Relaxed structures from a DFT study of these cases:
- HfCl4 adsorbed on a full inhibitor layer of dichlorodimethylsilane (bound by SiMe2Cl2 + H* → SiC2H6Cl* + HCl; 2.6 per nm²) on amorphous Si3N4 with 4.3 NH2 and 4.3 NH per nm²
- the reaction N-H* + HfCl4 → N-HfCl3* + HCl at a full inhibitor layer of dichlorodimethylsilane (bound by SiMe2Cl2 + H* → SiC2H6Cl* + HCl; 2.6 per nm²) on amorphous Si3N4 with 4.3 NH2 and 4.3 NH per nm²
- the reaction N-[C2H6ClSi]* + HfCl4 → N-HfCl3* + [C2H6ClSi]Cl at a full inhibitor layer of dichlorodimethylsilane (bound by SiMe2Cl2 + H* → SiC2H6Cl* + HCl; 2.6 per nm²) on amorphous Si3N4 with 4.3 NH2 and 4.3 NH per nm²
- HfCl4 adsorbed on a full inhibitor layer of dichlorodimethylsilane (bound by SiMe2Cl2 + H* → SiC2H6Cl* + HCl; 2.6 per nm²), less one molecule per cell, on amorphous Si3N4 with 4.3 NH2 and 4.3 NH per nm²
- the reaction N-H* + HfCl4 → N-HfCl3* + HCl at a full inhibitor layer of dichlorodimethylsilane (bound by SiMe2Cl2 + H* → SiC2H6Cl* + HCl; 2.6 per nm²), less one molecule per cell, on amorphous Si3N4 with 4.3 NH2 and 4.3 NH per nm²
- the reaction N-[C2H6ClSi]* + HfCl4 → N-HfCl3* + [C2H6ClSi]Cl at a full inhibitor layer of dichlorodimethylsilane (bound by SiMe2Cl2 + H* → SiC2H6Cl* + HCl; 2.6 per nm²), less one molecule per cell, on amorphous Si3N4 with 4.3 NH2 and 4.3 NH per nm²

They can include metastable forms and reference structures, such as a clean host or a free molecule. Learned potentials proposed many of the starting structures, and made any amorphous part.

A slab (C4Cl2H38N46Si33), relaxed in r2SCAN+rVV10 with the first 39 atoms held:
123
Lattice="10.7284 0 0 0.5929 10.8538 0 0 0 25" pbc="T T F"
H 2.188 4.547 6
H 5.754 2.33 6.18
H 10.494 4.261 6.169
H 3.997 7.335 6.398
H 6.981 8.052 6.418
H 3.483 2.948 6.589
H 6.258 10.457 6.727
H 5.228 4.859 6.786
Si 1.007 4.577 6.898
H 1.956 8.568 7.009
H 10.335 1.802 7.179
N 3.734 6.919 7.282
Si 5.192 1.868 7.478
N 3.711 2.662 7.536
N 8.811 6.255 7.483
H 2.967 10.382 7.474
N 5.474 0.144 7.553
H 8.732 0.884 7.606
H 11.187 8.916 7.608
N 0.959 6.191 7.706
Si 7.428 7.49 7.714
N 8.138 0.096 7.828
Si 4.791 5.75 7.882
Si 2.231 7.385 7.867
N 10.335 8.554 8.019
N 1.193 3.546 8.275
Si 10.277 6.88 8.401
N 3.258 10.443 8.433
Si 10.619 2.415 8.501
N 6.178 6.616 8.522
Si 6.697 0.455 8.707
N 6.376 2.136 8.839
Si 2.889 3.427 8.774
Si 9.291 9.658 8.783
Si 8.696 4.95 8.914
N 7.897 8.588 8.904
N 9.094 3.269 8.985
N 3.942 4.813 9.137
N 2.371 7.853 9.543
Si 2.26 0.794 9.614
N 0.54 1.144 9.562
Si 3.483 9.259 9.636
Si 7.493 3.032 9.843
N 9.792 5.969 9.789
N 7.274 4.747 9.893
N 3.078 2.259 9.993
N 4.981 8.628 9.998
Si 6.633 8.924 10.03
Si 6.42 6.204 10.223
N 7.099 10.534 10.347
N 9.644 10.531 10.301
Si 3.925 5.085 10.823
N 3.415 10.56 10.812
Si 10.523 0.269 10.887
Si 1.987 7.06 11.094
N 5.009 6.276 11.242
N 6.984 7.624 11.153
N 2.304 5.339 11.27
Si 10.037 5.737 11.447
N 7.777 2.465 11.464
Si 8.428 10.322 11.495
Si 3.647 2.44 11.618
N 4.639 3.776 11.594
Si 4.748 7.945 11.631
N 0.975 9.671 11.568
N 0.4 7.04 11.742
N 10.529 4.107 11.813
N 3.051 8.009 12.121
N 4.728 1.255 12.237
N 10.455 1.342 12.274
Si 9.424 2.781 12.273
N 8.997 8.85 12.314
Si 4.349 10.705 12.279
Si 1.463 4.263 12.394
Si 10.657 8.561 12.368
Si 6.437 1.754 12.538
H 5.096 3.993 12.473
N 8.708 6.013 12.5
N 2.213 2.691 12.569
Si 7.945 7.517 12.568
N 5.188 9.268 12.683
Si 2.147 9.369 12.807
N 7.272 0.291 12.876
H 6.089 9.394 13.12
Si 1.246 1.412 13.229
H 8.618 5.341 13.259
N 2.904 10.837 13.319
H 7.714 0.1 13.765
N 6.207 2.813 13.852
N 9.007 3.239 13.886
N 1.577 4.996 13.941
H 4.869 5.553 13.922
N 0.882 8.741 13.85
H 1.311 5.968 14.027
N 7.255 7.762 14.132
H 6.868 3.505 14.17
H 5.398 2.718 14.443
H 9.84 3.496 14.407
H 4.025 7.028 14.357
H 8.505 2.565 14.451
H 7.738 8.558 14.546
H 1.275 4.455 14.738
C 4.713 6.267 14.731
N 0.776 1.88 14.822
H 10.72 1.375 15.218
Si 6.296 6.997 15.336
H 1.538 1.865 15.489
H 4.22 5.73 15.543
H 9.802 6.766 15.452
Si 0.536 8.761 15.5
Cl 9.696 10.179 15.838
C 10.551 7.174 16.135
H 2.407 10.254 16.085
Cl 7.338 5.362 16.152
H 0.616 6.43 16.244
H 5.486 9.078 16.345
H 2.774 8.569 16.455
C 1.991 9.333 16.495
C 6.065 8.223 16.707
H 10.076 7.304 17.109
H 7.026 8.593 17.071
H 5.533 7.78 17.55
H 1.727 9.492 17.541

A slab (C4Cl2H38N46Si33), relaxed in r2SCAN+rVV10 with the first 39 atoms held:
123
Lattice="10.7284 0 0 0.5929 10.8538 0 0 0 25" pbc="T T F"
H 2.188 4.547 6
H 5.754 2.33 6.18
H 10.494 4.261 6.169
H 3.997 7.335 6.398
H 6.981 8.052 6.418
H 3.483 2.948 6.589
H 6.258 10.457 6.727
H 5.228 4.859 6.786
Si 1.007 4.577 6.898
H 1.956 8.568 7.009
H 10.335 1.802 7.179
N 3.734 6.919 7.282
Si 5.192 1.868 7.478
N 3.711 2.662 7.536
N 8.811 6.255 7.483
H 2.967 10.382 7.474
N 5.474 0.144 7.553
H 8.732 0.884 7.606
H 11.187 8.916 7.608
N 0.959 6.191 7.706
Si 7.428 7.49 7.714
N 8.138 0.096 7.828
Si 4.791 5.75 7.882
Si 2.231 7.385 7.867
N 10.335 8.554 8.019
N 1.193 3.546 8.275
Si 10.277 6.88 8.401
N 3.258 10.443 8.433
Si 10.619 2.415 8.501
N 6.178 6.616 8.522
Si 6.697 0.455 8.707
N 6.376 2.136 8.839
Si 2.889 3.427 8.774
Si 9.291 9.658 8.783
Si 8.696 4.95 8.914
N 7.897 8.588 8.904
N 9.094 3.269 8.985
N 3.942 4.813 9.137
N 2.371 7.853 9.543
Si 2.258 0.795 9.615
N 0.537 1.14 9.56
Si 3.481 9.26 9.636
Si 7.496 3.031 9.845
N 9.787 5.976 9.786
N 7.274 4.746 9.891
N 3.068 2.263 10.001
N 4.98 8.629 9.995
Si 6.631 8.925 10.026
Si 6.419 6.203 10.223
N 7.097 10.533 10.346
N 9.645 10.528 10.302
Si 3.927 5.081 10.824
N 3.413 10.561 10.81
Si 10.524 0.268 10.89
Si 1.992 7.055 11.096
N 5.009 6.274 11.242
N 6.976 7.627 11.154
N 2.306 5.332 11.269
Si 10.034 5.738 11.44
N 7.783 2.464 11.465
Si 8.429 10.315 11.493
Si 3.643 2.441 11.629
N 4.641 3.773 11.595
Si 4.757 7.946 11.63
N 0.973 9.668 11.572
N 0.405 7.032 11.749
N 10.53 4.11 11.788
N 3.056 8.006 12.124
N 4.728 1.254 12.241
N 10.461 1.344 12.275
Si 9.434 2.786 12.277
N 8.996 8.843 12.316
Si 4.347 10.703 12.279
Si 1.447 4.26 12.395
Si 10.657 8.555 12.37
Si 6.442 1.75 12.536
H 5.117 3.982 12.466
N 8.701 6.005 12.49
N 2.219 2.701 12.603
Si 7.942 7.509 12.568
N 5.192 9.268 12.687
Si 2.146 9.365 12.811
N 7.265 0.28 12.875
H 6.114 9.431 13.062
Si 1.245 1.404 13.249
H 8.631 5.344 13.261
N 2.908 10.83 13.317
H 7.721 0.102 13.76
N 6.236 2.837 13.833
N 9.053 3.272 13.891
N 0.881 8.734 13.853
N 1.382 4.963 13.966
H 4.88 5.458 13.951
H 1.326 5.972 14.016
H 6.955 3.476 14.142
N 7.243 7.736 14.128
H 4.001 6.947 14.299
H 9.89 3.623 14.353
H 8.638 2.581 14.505
H 5.498 2.701 14.503
H 7.692 8.553 14.54
H 2.038 4.611 14.645
C 4.695 6.214 14.716
N 0.758 1.809 14.84
H 10.685 1.318 15.216
Si 6.264 6.983 15.323
H 9.693 6.839 15.449
H 1.493 1.828 15.533
Si 0.505 8.766 15.499
H 4.214 5.717 15.564
Cl 9.674 10.205 15.809
C 10.472 7.2 16.124
H 2.368 10.253 16.115
Cl 7.295 5.375 16.194
H 0.492 6.408 16.203
H 5.398 9.074 16.25
H 2.734 8.564 16.475
C 1.95 9.327 16.514
C 5.976 8.238 16.656
H 6.92 8.631 17.042
H 10.019 7.342 17.108
H 5.422 7.81 17.493
H 1.674 9.477 17.559

A slab (C4Cl2H38N46Si33), relaxed in r2SCAN+rVV10 with the first 39 atoms held:
123
Lattice="10.7284 0 0 0.5929 10.8538 0 0 0 25" pbc="T T F"
H 2.188 4.547 6
H 5.754 2.33 6.18
H 10.494 4.261 6.169
H 3.997 7.335 6.398
H 6.981 8.052 6.418
H 3.483 2.948 6.589
H 6.258 10.457 6.727
H 5.228 4.859 6.786
Si 1.007 4.577 6.898
H 1.956 8.568 7.009
H 10.335 1.802 7.179
N 3.734 6.919 7.282
Si 5.192 1.868 7.478
N 3.711 2.662 7.536
N 8.811 6.255 7.483
H 2.967 10.382 7.474
N 5.474 0.144 7.553
H 8.732 0.884 7.606
H 11.187 8.916 7.608
N 0.959 6.191 7.706
Si 7.428 7.49 7.714
N 8.138 0.096 7.828
Si 4.791 5.75 7.882
Si 2.231 7.385 7.867
N 10.335 8.554 8.019
N 1.193 3.546 8.275
Si 10.277 6.88 8.401
N 3.258 10.443 8.433
Si 10.619 2.415 8.501
N 6.178 6.616 8.522
Si 6.697 0.455 8.707
N 6.376 2.136 8.839
Si 2.889 3.427 8.774
Si 9.291 9.658 8.783
Si 8.696 4.95 8.914
N 7.897 8.588 8.904
N 9.094 3.269 8.985
N 3.942 4.813 9.137
N 2.371 7.853 9.543
Si 2.258 0.797 9.614
N 0.538 1.145 9.563
Si 3.481 9.26 9.639
Si 7.494 3.032 9.847
N 9.789 5.975 9.786
N 7.274 4.747 9.893
N 3.068 2.268 10.006
N 4.98 8.632 10.003
Si 6.63 8.921 10.026
Si 6.416 6.205 10.223
N 7.098 10.532 10.344
N 9.646 10.531 10.301
Si 3.923 5.084 10.822
N 3.403 10.563 10.81
Si 10.524 0.271 10.892
Si 1.996 7.061 11.1
N 5.002 6.28 11.227
N 6.98 7.625 11.154
N 2.305 5.335 11.272
Si 10.039 5.741 11.439
N 7.777 2.464 11.471
Si 8.428 10.311 11.487
Si 3.642 2.447 11.632
N 4.641 3.782 11.615
Si 4.755 7.946 11.645
N 0.971 9.672 11.576
N 0.406 7.037 11.749
N 10.529 4.11 11.793
N 3.056 8.016 12.127
N 4.719 1.251 12.234
N 10.456 1.349 12.277
Si 9.427 2.789 12.277
N 8.992 8.841 12.31
Si 4.334 10.703 12.276
Si 1.443 4.264 12.4
Si 10.653 8.559 12.372
Si 6.43 1.741 12.534
H 5.035 4.061 12.507
N 8.708 6.002 12.492
N 2.219 2.706 12.611
Si 7.946 7.503 12.57
N 5.196 9.277 12.694
Si 2.142 9.364 12.818
N 7.248 0.264 12.87
H 6.148 9.51 12.942
H 8.645 5.319 13.243
Si 1.243 1.409 13.25
N 2.902 10.833 13.32
H 7.735 0.125 13.747
N 6.252 2.738 13.906
N 9.033 3.28 13.892
N 0.869 8.741 13.857
N 1.366 4.967 13.973
H 1.279 5.977 13.993
H 6.832 3.543 14.076
N 7.248 7.703 14.133
H 5.365 2.776 14.382
H 9.893 3.531 14.378
H 7.37 8.671 14.42
H 8.539 2.61 14.471
H 2.091 4.683 14.617
Cl 4.639 6.007 14.592
N 0.742 1.824 14.834
H 10.7 1.298 15.225
H 7.875 4.888 15.412
Si 6.382 6.878 15.365
H 9.649 6.912 15.44
H 1.477 1.911 15.523
Si 0.503 8.782 15.502
Cl 9.701 10.242 15.834
C 7.304 5.467 16.142
C 10.446 7.222 16.119
H 5.26 8.929 16.105
H 0.444 6.408 16.167
H 2.357 10.262 16.162
H 2.757 8.559 16.394
C 1.965 9.305 16.51
H 6.614 4.79 16.649
C 5.856 8.157 16.598
H 8.016 5.844 16.879
H 6.731 8.634 17.048
H 10.017 7.366 17.113
H 5.257 7.721 17.399
H 1.718 9.382 17.57

A slab (C4Cl5H37HfN46Si33), relaxed in r2SCAN+rVV10 with the first 39 atoms held:
126
Lattice="10.7284 0 0 0.5929 10.8538 0 0 0 27.5" pbc="T T F"
H 2.188 4.547 6
H 5.754 2.33 6.18
H 10.494 4.261 6.169
H 3.997 7.335 6.398
H 6.981 8.052 6.417
H 3.483 2.948 6.589
H 6.258 10.457 6.727
H 5.228 4.859 6.786
Si 1.007 4.577 6.898
H 1.956 8.568 7.009
H 10.335 1.802 7.178
N 3.734 6.919 7.282
Si 5.192 1.868 7.478
N 3.711 2.662 7.536
N 8.811 6.255 7.483
H 2.967 10.382 7.474
N 5.474 0.144 7.553
H 8.732 0.884 7.605
H 11.187 8.916 7.608
N 0.959 6.191 7.706
Si 7.428 7.49 7.714
N 8.138 0.096 7.828
Si 4.791 5.75 7.882
Si 2.231 7.385 7.867
N 10.335 8.554 8.019
N 1.193 3.546 8.275
Si 10.277 6.88 8.401
N 3.258 10.443 8.433
Si 10.619 2.415 8.501
N 6.178 6.616 8.522
Si 6.697 0.455 8.707
N 6.376 2.136 8.839
Si 2.889 3.427 8.774
Si 9.291 9.658 8.783
Si 8.696 4.95 8.914
N 7.897 8.588 8.904
N 9.094 3.269 8.985
N 3.942 4.813 9.137
N 2.371 7.853 9.543
N 0.549 1.136 9.548
Si 2.27 0.795 9.608
Si 3.487 9.26 9.631
Si 7.493 3.037 9.836
N 9.792 5.979 9.797
N 7.274 4.747 9.888
N 3.105 2.251 9.975
N 4.984 8.632 9.991
Si 6.638 8.927 10.042
Si 6.421 6.207 10.219
N 7.112 10.537 10.347
N 9.65 10.524 10.31
Si 3.915 5.099 10.818
N 3.427 10.564 10.805
Si 10.542 0.249 10.88
Si 1.961 7.085 11.123
N 7.007 7.61 11.135
N 4.998 6.291 11.211
N 2.299 5.354 11.315
N 7.796 2.488 11.466
Si 10 5.776 11.461
Si 8.436 10.335 11.514
Si 3.677 2.448 11.594
N 4.657 3.797 11.586
Si 4.723 7.944 11.618
N 0.972 9.658 11.593
N 10.489 4.135 11.834
N 11.111 7.05 11.818
N 3.046 8.015 12.134
N 4.755 1.272 12.23
N 10.51 1.353 12.232
Si 9.459 2.742 12.245
Si 4.386 10.714 12.256
Si 1.428 4.226 12.352
N 8.973 8.867 12.372
Si 6.462 1.79 12.547
N 2.231 2.705 12.507
H 5.008 4.07 12.496
N 8.654 6.013 12.507
Si 10.645 8.591 12.467
Si 7.894 7.532 12.59
N 5.256 9.285 12.592
Si 2.155 9.383 12.831
N 7.37 0.382 12.89
Si 1.294 1.407 13.221
H 5.951 9.241 13.324
N 2.954 10.84 13.308
H 8.856 5.642 13.436
H 8.004 10.755 13.777
N 6.27 2.853 13.876
H 6.571 3.816 13.858
N 0.896 8.832 13.92
N 9.18 2.897 13.987
N 1.307 4.775 14.042
H 0.96 5.732 14.097
H 8.42 3.52 14.235
N 7.178 7.742 14.157
H 8.879 1.984 14.33
H 5.44 2.769 14.446
Cl 4.709 5.894 14.446
H 2.223 4.79 14.49
H 7.928 8.197 14.692
N 0.891 1.848 14.796
H 4.341 9.138 15.054
Si 5.996 7.286 15.344
H 1.613 1.516 15.431
Cl 9.399 5.52 15.588
Si 0.831 8.81 15.639
Hf 10.744 3.456 15.667
C 4.981 8.758 15.849
H 2.518 7.097 16.003
Cl 9.528 9.048 16.15
H 5.656 9.568 16.148
H 0.919 6.376 16.185
H 2.64 10.433 16.155
C 1.506 7.261 16.387
H 0.441 0.234 16.567
C 1.653 10.195 16.555
H 6.976 5.459 16.721
H 4.362 8.516 16.714
C 6.612 6.472 16.883
Cl 9.274 2.359 17.173
Cl 1.811 3.877 17.17
H 7.42 7.044 17.344
H 1.573 7.359 17.472
H 5.775 6.434 17.585
H 1.781 9.861 17.588

A slab (C4Cl2H38N46Si33), relaxed in r2SCAN+rVV10 with the first 39 atoms held:
123
Lattice="10.7284 0 0 0.5929 10.8538 0 0 0 25" pbc="T T F"
H 2.188 4.547 6
H 5.754 2.33 6.18
H 10.494 4.261 6.169
H 3.997 7.335 6.398
H 6.981 8.052 6.418
H 3.483 2.948 6.589
H 6.258 10.457 6.727
H 5.228 4.859 6.786
Si 1.007 4.577 6.898
H 1.956 8.568 7.009
H 10.335 1.802 7.179
N 3.734 6.919 7.282
Si 5.192 1.868 7.478
N 3.711 2.662 7.536
N 8.811 6.255 7.483
H 2.967 10.382 7.474
N 5.474 0.144 7.553
H 8.732 0.884 7.606
H 11.187 8.916 7.608
N 0.959 6.191 7.706
Si 7.428 7.49 7.714
N 8.138 0.096 7.828
Si 4.791 5.75 7.882
Si 2.231 7.385 7.867
N 10.335 8.554 8.019
N 1.193 3.546 8.275
Si 10.277 6.88 8.401
N 3.258 10.443 8.433
Si 10.619 2.415 8.501
N 6.178 6.616 8.522
Si 6.697 0.455 8.707
N 6.376 2.136 8.839
Si 2.889 3.427 8.774
Si 9.291 9.658 8.783
Si 8.696 4.95 8.914
N 7.897 8.588 8.904
N 9.094 3.269 8.985
N 3.942 4.813 9.137
N 2.371 7.853 9.543
Si 2.258 0.794 9.615
N 0.537 1.14 9.56
Si 3.481 9.26 9.636
Si 7.496 3.031 9.845
N 9.787 5.976 9.786
N 7.274 4.746 9.891
N 3.068 2.263 10.001
N 4.98 8.629 9.995
Si 6.631 8.925 10.026
Si 6.419 6.203 10.223
N 7.097 10.534 10.347
N 9.645 10.528 10.302
Si 3.927 5.081 10.824
N 3.413 10.561 10.81
Si 10.524 0.268 10.891
Si 1.992 7.055 11.096
N 5.009 6.274 11.242
N 6.976 7.627 11.154
N 2.307 5.331 11.269
Si 10.034 5.738 11.44
N 7.783 2.464 11.465
Si 8.429 10.315 11.493
Si 3.643 2.441 11.629
N 4.641 3.773 11.595
Si 4.757 7.945 11.63
N 0.973 9.668 11.573
N 0.405 7.032 11.748
N 10.531 4.11 11.787
N 3.056 8.006 12.124
N 4.728 1.254 12.242
N 10.46 1.345 12.275
Si 9.434 2.787 12.277
N 8.996 8.842 12.316
Si 4.347 10.703 12.279
Si 1.446 4.259 12.394
Si 10.657 8.555 12.371
Si 6.442 1.75 12.536
H 5.118 3.982 12.466
N 8.701 6.004 12.489
N 2.219 2.7 12.604
Si 7.942 7.508 12.568
N 5.192 9.267 12.688
Si 2.146 9.364 12.812
N 7.265 0.28 12.875
H 6.115 9.432 13.062
Si 1.244 1.404 13.25
H 8.631 5.343 13.26
N 2.907 10.829 13.317
H 7.722 0.102 13.761
N 6.238 2.838 13.832
N 9.054 3.279 13.889
N 0.881 8.732 13.854
N 1.38 4.96 13.966
H 4.882 5.452 13.954
H 1.313 5.969 14.014
H 6.957 3.477 14.139
N 7.243 7.735 14.128
H 9.893 3.627 14.35
H 4.001 6.942 14.297
H 8.64 2.589 14.505
H 5.501 2.701 14.505
H 7.691 8.553 14.54
H 2.052 4.62 14.638
C 4.696 6.21 14.716
N 0.753 1.805 14.84
H 10.685 1.308 15.216
Si 6.264 6.982 15.323
H 1.487 1.834 15.534
H 9.698 6.829 15.456
Si 0.507 8.757 15.5
H 4.216 5.715 15.566
Cl 9.668 10.185 15.815
C 10.481 7.188 16.126
H 2.376 10.243 16.103
Cl 7.296 5.375 16.195
H 0.502 6.396 16.2
H 5.393 9.071 16.249
H 2.732 8.557 16.488
C 1.952 9.325 16.513
C 5.975 8.238 16.655
H 6.918 8.634 17.038
H 10.035 7.33 17.113
H 5.424 7.81 17.494
H 1.673 9.49 17.555

A slab (C2Cl4H32HfN46Si32), relaxed in r2SCAN+rVV10 with the first 39 atoms held:
117
Lattice="10.7284 0 0 0.5929 10.8538 0 0 0 27.5" pbc="T T F"
H 2.188 4.547 6
H 5.754 2.33 6.18
H 10.494 4.261 6.169
H 3.997 7.335 6.398
H 6.981 8.052 6.417
H 3.483 2.948 6.589
H 6.258 10.457 6.727
H 5.228 4.859 6.786
Si 1.007 4.577 6.898
H 1.956 8.568 7.009
H 10.335 1.802 7.178
N 3.734 6.919 7.282
Si 5.192 1.868 7.478
N 3.711 2.662 7.536
N 8.811 6.255 7.483
H 2.967 10.382 7.474
N 5.474 0.144 7.553
H 8.732 0.884 7.605
H 11.187 8.916 7.608
N 0.959 6.191 7.706
Si 7.428 7.49 7.714
N 8.138 0.096 7.828
Si 4.791 5.75 7.882
Si 2.231 7.385 7.867
N 10.335 8.554 8.019
N 1.193 3.546 8.275
Si 10.277 6.88 8.401
N 3.258 10.443 8.433
Si 10.619 2.415 8.501
N 6.178 6.616 8.522
Si 6.697 0.455 8.707
N 6.376 2.136 8.839
Si 2.889 3.427 8.774
Si 9.291 9.658 8.783
Si 8.696 4.95 8.914
N 7.897 8.588 8.904
N 9.094 3.269 8.985
N 3.942 4.813 9.137
N 2.371 7.853 9.543
Si 2.256 0.799 9.609
N 0.538 1.146 9.564
Si 3.461 9.263 9.648
Si 7.494 3.03 9.846
N 9.791 5.98 9.786
N 7.272 4.748 9.892
N 3.076 2.261 9.987
N 4.969 8.665 10.039
Si 6.621 8.927 9.998
Si 6.402 6.196 10.222
N 7.093 10.527 10.335
N 9.64 10.548 10.289
Si 3.912 5.071 10.828
N 3.395 10.568 10.812
Si 10.523 0.263 10.889
Si 2.006 7.06 11.124
N 4.991 6.266 11.228
N 6.908 7.653 11.16
N 2.296 5.33 11.282
Si 10.047 5.745 11.443
N 7.769 2.459 11.47
N 0.958 9.648 11.55
Si 8.432 10.304 11.469
Si 3.634 2.437 11.615
N 4.629 3.772 11.613
Si 4.8 7.933 11.652
N 10.513 4.102 11.781
N 0.417 7.031 11.777
N 3.093 8.025 12.15
N 4.716 1.238 12.194
N 10.434 1.335 12.277
Si 9.419 2.785 12.271
N 8.976 8.822 12.26
Si 4.295 10.728 12.292
Si 1.439 4.236 12.393
Si 10.639 8.555 12.396
Si 6.413 1.747 12.522
H 5.031 4.002 12.518
N 8.711 6.023 12.474
H 6.195 9.669 12.55
N 2.196 2.664 12.562
Si 7.906 7.502 12.557
N 7.201 0.239 12.85
N 5.259 9.316 12.788
Si 2.114 9.361 12.806
Si 1.225 1.391 13.245
H 8.546 5.305 13.174
N 2.87 10.819 13.301
H 7.714 0.127 13.719
N 6.206 2.797 13.839
N 9.026 3.258 13.893
N 0.841 8.803 13.857
N 1.476 4.868 13.975
N 7.025 7.606 14.008
H 6.91 3.457 14.126
H 0.871 5.634 14.231
H 9.858 3.582 14.379
H 8.576 2.572 14.487
H 5.543 2.552 14.561
H 1.514 4.19 14.725
H 7.418 6.967 14.699
N 0.772 1.79 14.852
H 2.782 6.641 14.985
Hf 6.216 9.168 15.056
H 10.647 1.366 15.189
H 1.506 1.606 15.526
Si 0.973 8.28 15.48
Cl 4.355 0.312 15.555
H 3.354 8.213 15.584
C 2.596 7.432 15.712
Cl 10.135 6.922 15.814
Cl 8.228 10.115 15.854
H 10.721 10.269 16.639
H 2.732 7.038 16.72
C 0.862 9.625 16.748
H 1.77 10.231 16.675
Cl 5.715 7.892 16.927
H 0.836 9.187 17.749
